Relaxed structures: P63/mmc Hf(10-11) on Pm-3m SrZrO3(110)

5 cells of Hf(10-11) on 4 of SrZrO3(110), with [4-51-3] along [1-12]; the film is strained by +4.1% and +2.2% in the plane and −2.1% along its normal. The learned potential PET-MAD placed the film on the substrate, for up to three pairs of terminations. DFT then relaxed up to 6 Å on each side of the interface, with the rest of the substrate held and the rest of the film rigid, and the same atoms of each slab alone.

The strained slab of P63/mmc Hf(10-11) alone (Hf50), relaxed in r2SCAN+rVV10:
50
Lattice="8.2797 5.8546 0 -8.2797 5.8546 0 0 0 23.04" pbc="T T F"
Hf 0.838 0.702 6.663
Hf -4.13 6.557 6.663
Hf -0.818 6.557 6.663
Hf 2.494 6.556 6.663
Hf 5.805 6.557 6.663
Hf -4.13 3.296 7.102
Hf -0.817 3.295 7.102
Hf 2.493 3.296 7.102
Hf 0.837 9.15 7.102
Hf -2.473 9.15 7.102
Hf -5.786 5.241 8.907
Hf -2.475 5.241 8.907
Hf 0.837 5.241 8.907
Hf 4.149 5.241 8.907
Hf -0.818 11.096 8.907
Hf -2.474 2.022 9.376
Hf 0.838 2.022 9.376
Hf -4.13 7.876 9.376
Hf -0.818 7.877 9.376
Hf 2.494 7.877 9.376
Hf -4.131 3.829 11.296
Hf -0.819 3.829 11.296
Hf 2.493 3.829 11.296
Hf -2.475 9.683 11.296
Hf 0.837 9.683 11.296
Hf -0.816 0.65 11.738
Hf -5.783 6.505 11.738
Hf -2.472 6.505 11.738
Hf 0.84 6.505 11.738
Hf 4.152 6.505 11.738
Hf -2.474 2.5 13.653
Hf 0.838 2.5 13.653
Hf -4.13 8.355 13.653
Hf -0.818 8.355 13.653
Hf 2.494 8.355 13.653
Hf -4.12 5.139 14.17
Hf -0.808 5.139 14.17
Hf 2.504 5.139 14.17
Hf 5.816 5.139 14.17
Hf 0.848 10.993 14.17
Hf -0.814 1.266 15.933
Hf -5.782 7.12 15.933
Hf -2.47 7.12 15.933
Hf 0.842 7.12 15.933
Hf 4.154 7.12 15.933
Hf -2.467 3.86 16.36
Hf 0.845 3.86 16.36
Hf 4.157 3.86 16.36
Hf -0.811 9.714 16.36
Hf 2.501 9.714 16.36
